Relaxed structures: R-3m HgIn(10-14) on R-3m RbTbSe2(11-20)

5 cells of HgIn(10-14) on 2 of RbTbSe2(11-20), with [12-3-1] along [1-100]; the film is strained by +3.1% and +0.7% in the plane and −2.2% along its normal. The learned potential PET-MAD placed the film on the substrate, for up to three pairs of terminations. DFT then relaxed up to 6 Å on each side of the interface, with the rest of the substrate held and the rest of the film rigid, and the same atoms of each slab alone.

The interface (30 Hg, 30 In, 18 Rb, 36 Se and 18 Tb atoms), relaxed in r2SCAN+rVV10:
132
Lattice="7.3007 0 0 -2.4336 15.7997 0 0 0 44.8" pbc="T T F"
Rb 0.003 0.002 6.927
Rb 2.437 7.902 6.927
Se 2.62 2.495 7.169
Se -0.178 5.403 7.168
Se 5.054 10.395 7.169
Se 2.255 13.303 7.168
Tb 4.871 3.952 7.666
Tb 0.003 11.852 7.666
Rb 3.654 -0.001 9.23
Tb 1.219 3.95 9.186
Rb -1.214 7.898 9.23
Tb 3.653 11.85 9.186
Se 6.151 2.3 9.412
Se 3.586 5.601 9.409
Se 1.283 10.2 9.412
Se -1.281 13.501 9.409
Se 2.443 2.417 11.435
Se -0.007 5.482 11.436
Se 4.876 10.317 11.435
Se 2.427 13.382 11.436
Rb 0.004 -0.002 11.497
Tb 4.868 3.951 11.528
Rb 2.438 7.898 11.497
Tb 0.001 11.851 11.528
Rb 3.65 0 13.553
Se 6.084 2.385 13.553
Tb 1.217 3.95 13.553
Se 3.65 5.515 13.553
Rb -1.217 7.9 13.553
Se 1.217 10.285 13.553
Tb 3.65 11.85 13.553
Se -1.217 13.415 13.553
Rb 0 0 15.661
Se 2.434 2.385 15.661
Tb 4.867 3.95 15.661
Se 0 5.515 15.661
Rb 2.434 7.9 15.661
Se 4.867 10.285 15.661
Tb 0 11.85 15.661
Se 2.434 13.415 15.661
Rb 3.65 0 17.768
Se 6.084 2.385 17.768
Tb 1.217 3.95 17.768
Se 3.65 5.515 17.768
Rb -1.217 7.9 17.768
Se 1.217 10.285 17.768
Tb 3.65 11.85 17.768
Se -1.217 13.415 17.768
Se 2.446 2.393 19.845
Tb 4.87 3.961 19.836
Tb -0.004 11.841 19.844
Rb 0.006 0 19.866
Se -0.014 5.529 19.858
Rb 2.43 7.905 19.888
Se 4.877 10.28 19.872
Se 2.423 13.403 19.855
Se 6.107 2.347 21.927
Tb 1.22 3.95 21.951
Se 3.633 5.554 21.976
Se 1.223 10.262 22.006
Tb 3.643 11.858 21.975
Se -1.235 13.456 21.961
Rb 1.235 15.791 21.985
Rb -1.212 7.899 22.127
Se 2.475 2.344 23.918
Tb 4.866 3.898 23.878
Tb -0.006 11.902 23.917
Se 2.389 13.433 23.992
Se -0.021 5.425 24.085
Se 4.894 10.379 24.083
Rb 0.013 0.003 24.298
Rb 2.474 7.907 24.356
In 1.384 3.728 26.074
In 3.8 12.328 26.145
Hg 5.594 2.248 26.387
In 3.531 0.015 26.598
Hg 3.98 5.214 26.573
Hg -0.792 13.54 26.561
Hg 0.99 10.838 26.706
In 5.717 9.348 26.819
In -0.502 6.402 26.957
Hg 1.957 7.951 27.73
Hg 3.748 15.052 27.824
In 0.981 1.276 28
In 3.353 10.433 28.571
In 1.458 13.392 28.765
Hg 3.783 2.016 28.907
In 6.369 3.724 28.882
Hg 1.823 5.04 28.947
In 4.465 6.835 29.109
Hg -1.331 11.831 29.135
Hg -0.273 8.773 29.635
In -1.817 14.553 30.27
Hg 1.224 2.461 30.854
Hg 3.463 12.544 30.905
In 5.839 1.024 31.02
In 0.878 11.136 31
Hg 0.848 15.314 30.961
In 3.803 4.162 31.065
Hg -0.809 5.682 31.113
Hg 4.439 9.049 31.113
In 1.829 7.332 31.151
In 2.903 1.502 33.253
Hg 5.58 3.082 33.253
In 0.956 4.662 33.253
Hg 3.633 6.242 33.253
In -0.991 7.822 33.253
Hg 1.686 9.402 33.253
In 4.363 10.982 33.253
Hg -0.261 12.562 33.253
In 2.416 14.142 33.253
Hg -2.208 15.722 33.253
In 0.194 2.086 35.378
In 5.548 5.246 35.378
In 3.602 8.405 35.378
In 1.655 11.566 35.378
In -0.292 14.725 35.378
Hg 4.757 0.462 35.471
Hg 2.81 3.622 35.471
Hg 0.863 6.782 35.471
Hg -1.084 9.941 35.471
Hg 4.27 13.101 35.471
In 5.101 2.841 37.501
In 3.154 6.001 37.501
In 1.207 9.161 37.501
In -0.74 12.321 37.501
In 4.614 15.481 37.501
Hg 2.429 1.259 37.885
Hg 0.482 4.419 37.885
Hg 5.836 7.579 37.885
Hg 3.889 10.739 37.885
Hg 1.943 13.899 37.885

The slab of R-3m RbTbSe2(11-20) alone (18 Rb, 36 Se and 18 Tb atoms), relaxed in r2SCAN+rVV10:
72
Lattice="7.3007 0 0 -2.4336 15.7997 0 0 0 30.72" pbc="T T F"
Rb 0.003 0.002 6.626
Rb 2.437 7.902 6.626
Se 2.62 2.495 6.869
Se -0.178 5.403 6.867
Se 5.054 10.395 6.869
Se 2.255 13.303 6.867
Tb 4.871 3.952 7.365
Tb 0.003 11.852 7.365
Rb 3.654 -0.001 8.93
Tb 1.219 3.95 8.886
Rb -1.214 7.898 8.93
Tb 3.653 11.85 8.886
Se 6.151 2.3 9.111
Se 3.586 5.601 9.108
Se 1.283 10.2 9.111
Se -1.281 13.501 9.108
Se 2.443 2.417 11.135
Se -0.007 5.482 11.135
Se 4.876 10.317 11.135
Se 2.427 13.382 11.135
Rb 0.004 -0.002 11.196
Tb 4.868 3.951 11.227
Rb 2.438 7.898 11.196
Tb 0.001 11.851 11.227
Rb 3.65 0 13.252
Se 6.084 2.385 13.252
Tb 1.217 3.95 13.252
Se 3.65 5.515 13.252
Rb -1.217 7.9 13.252
Se 1.217 10.285 13.252
Tb 3.65 11.85 13.252
Se -1.217 13.415 13.252
Rb 0 0 15.36
Se 2.434 2.385 15.36
Tb 4.867 3.95 15.36
Se 0 5.515 15.36
Rb 2.434 7.9 15.36
Se 4.867 10.285 15.36
Tb 0 11.85 15.36
Se 2.434 13.415 15.36
Rb 3.65 0 17.467
Se 6.084 2.385 17.467
Tb 1.217 3.95 17.467
Se 3.65 5.515 17.467
Rb -1.217 7.9 17.467
Se 1.217 10.285 17.467
Tb 3.65 11.85 17.467
Se -1.217 13.415 17.467
Rb -0.001 0 19.52
Tb 4.867 3.95 19.491
Rb 2.433 7.9 19.521
Tb 0 11.85 19.491
Se 2.436 2.41 19.586
Se -0.003 5.491 19.585
Se 4.869 10.31 19.586
Se 2.431 13.391 19.585
Se 6.136 2.302 21.615
Se 3.598 5.599 21.614
Se 1.269 10.202 21.615
Se -1.27 13.499 21.614
Rb 3.651 0.001 21.783
Tb 1.216 3.951 21.832
Rb -1.216 7.901 21.783
Tb 3.651 11.85 21.832
Tb 4.867 3.951 23.362
Tb 0 11.851 23.362
Se 2.608 2.485 23.846
Se -0.175 5.418 23.845
Se 5.041 10.386 23.846
Se 2.259 13.318 23.845
Rb 2.441 7.898 24.101
Rb 4.864 15.797 24.102

The strained slab of R-3m HgIn(10-14) alone (30 Hg and 30 In atoms), relaxed in r2SCAN+rVV10:
60
Lattice="7.3007 0 0 -2.4336 15.7997 0 0 0 25.6" pbc="T T F"
Hg 5.005 2.289 6.904
In 0.398 3.877 7.091
Hg 3.16 4.738 7.173
In 5.72 6.026 7.436
Hg 2.099 7.771 7.393
In 3.186 0.007 7.696
In 5.167 9.062 7.661
Hg 0.511 10.641 7.711
Hg -1.323 13.664 7.787
In 3.69 11.759 7.945
Hg 3.452 15.205 8.748
In 0.694 1.373 8.87
In 1.368 13.168 9.481
Hg 1.582 5.184 9.73
In 6.018 3.736 9.806
Hg -0.011 8.219 9.761
Hg 3.524 1.937 9.935
In 4.379 6.757 10.131
In 2.962 9.573 10.08
Hg -1.456 11.805 10.246
In -2.001 14.588 11.29
Hg 3.291 12.447 11.746
Hg 1.022 2.549 11.76
In 5.705 1.022 11.89
Hg 5.302 9.261 11.884
In 0.756 10.873 11.887
Hg 0.775 15.073 11.885
In 3.693 4.121 12.018
Hg -0.763 5.696 11.998
In 1.845 7.292 12.008
In 2.893 1.435 14.155
Hg 5.57 3.015 14.155
In 0.946 4.595 14.155
Hg 3.623 6.175 14.155
In -1 7.755 14.155
Hg 1.677 9.335 14.155
In 4.354 10.915 14.155
Hg -0.27 12.495 14.155
In 2.407 14.075 14.155
Hg -2.217 15.655 14.155
In 0.185 2.019 16.281
In 5.539 5.179 16.281
In 3.592 8.339 16.281
In 1.645 11.499 16.281
In -0.302 14.658 16.281
Hg 4.747 0.395 16.373
Hg 2.801 3.555 16.373
Hg 0.854 6.715 16.373
Hg -1.093 9.875 16.373
Hg 4.261 13.035 16.373
In 5.091 2.774 18.403
In 3.145 5.934 18.403
In 1.198 9.094 18.403
In -0.749 12.254 18.403
In 4.605 15.414 18.403
Hg 2.42 1.192 18.787
Hg 0.473 4.352 18.787
Hg 5.827 7.512 18.787
Hg 3.88 10.672 18.787
Hg 1.933 13.832 18.787
